Relaxed point defects in Y3Bi5O8I8 (Cmm2)

Each is one defect in a periodic cell, named by the atoms that it adds and removes. Nearby atoms may have rearranged, and its site needn't be the most stable one. Unless it was free, the lattice is the bulk crystal's, which may come from another functional.

Pb in place of one Bi atom (Bi9I16O16PbY6, charge -1), loosely relaxed in r2SCAN+rVV10:
48
Lattice="11.2175 0 0 0 -11.2191 0 5.6087 -5.6096 -9.2157" pbc="T T T"
O 12.61 -12.613 -9.214
Y 11.218 -11.225 -8.077
Y 5.608 -5.616 -8.085
Bi 8.395 -14.016 -8.042
Bi 14.042 -14.015 -8.043
Bi 8.397 -8.427 -8.039
Bi 14.044 -8.428 -8.044
Bi 11.217 -5.612 -8.027
Pb 5.607 -11.22 -7.844
I 5.619 -14.177 -6.154
I 11.24 -14.018 -6.2
I 8.53 -11.207 -6.18
I 13.877 -11.216 -6.157
I 11.222 -8.445 -6.179
I 5.63 -8.289 -6.156
I 8.393 -5.602 -6.185
I 14.027 -5.592 -6.197
I 5.636 -11.241 -3.035
I 11.228 -11.24 -2.993
I 2.798 -8.403 -3.021
I 8.387 -8.398 -3.036
I 5.618 -5.634 -2.995
I 11.24 -5.636 -3.005
I 2.793 -2.785 -3.03
I 8.385 -2.792 -3.027
Bi 5.608 -8.41 -1.189
Bi 11.216 -8.395 -1.163
Bi 5.607 -2.815 -1.187
Bi 11.219 -2.832 -1.164
Y 2.785 -11.221 -1.135
Y 8.435 -11.219 -1.14
Y 2.806 -5.61 -1.115
Y 8.412 -5.615 -1.113
O 1.452 -7.051 -0.052
O 9.769 -4.179 -0.055
O 1.404 -9.843 -0.001
O 4.202 -9.829 -0.033
O 7.018 -9.828 -0.029
O 9.814 -9.844 -0.003
O 4.216 -7.003 -0.002
O 9.77 -7.048 -0.048
O 1.451 -4.177 -0.046
O 4.219 -4.222 0.001
O 7.001 -4.221 -0.001
O 1.405 -1.382 -0.001
O 4.201 -1.394 -0.026
O 7.021 -1.395 -0.032
O 9.814 -1.383 -0.008

Pb in place of one Bi atom (Bi9I16O16PbY6, charge +1), loosely relaxed in r2SCAN+rVV10:
48
Lattice="11.2175 0 0 0 -11.2191 0 5.6087 -5.6096 -9.2157" pbc="T T T"
O 7.017 -15.437 -9.189
O 9.808 -15.44 -9.21
O 7.021 -12.607 -9.213
O 9.814 -12.618 -9.179
Bi 14.024 -14.032 -8.055
Y 11.238 -11.204 -8.097
Y 5.595 -5.632 -8.098
Bi 5.597 -11.21 -8.037
Bi 8.411 -8.413 -8.045
Bi 14.025 -8.417 -8.035
Bi 11.224 -5.624 -8.029
Pb 8.416 -14.026 -7.944
I 5.648 -14.119 -6.182
I 11.193 -13.942 -6.173
I 8.515 -11.215 -6.186
I 13.97 -11.24 -6.151
I 5.641 -8.374 -6.159
I 8.308 -5.609 -6.184
I 14.068 -5.57 -6.162
I 11.21 -8.475 -6.148
I 5.62 -11.248 -3.01
I 11.228 -11.238 -2.993
I 2.786 -8.405 -3
I 8.386 -8.405 -3.022
I 5.615 -5.635 -2.99
I 11.235 -5.632 -3.02
I 2.795 -2.796 -3.039
I 8.392 -2.78 -3.025
Y 8.422 -11.211 -1.151
Bi 5.58 -8.413 -1.178
Bi 11.245 -8.42 -1.179
Y 8.406 -5.621 -1.151
Bi 5.606 -2.812 -1.2
Bi 11.22 -2.806 -1.203
Y 2.796 -11.203 -1.134
Y 2.826 -5.624 -1.131
O 7.002 -9.835 -0.005
O 9.806 -9.834 -0.007
O 7.022 -7.001 -0.003
O 9.823 -6.999 -0.01
O 1.406 -4.228 -0.017
O 4.208 -4.215 -0.006
O 7.029 -4.212 -0.023
O 9.822 -4.231 -0.023
O 1.406 -1.399 -0.014
O 4.206 -1.387 -0.014
O 7.008 -1.387 -0.016
O 9.8 -1.403 -0.024
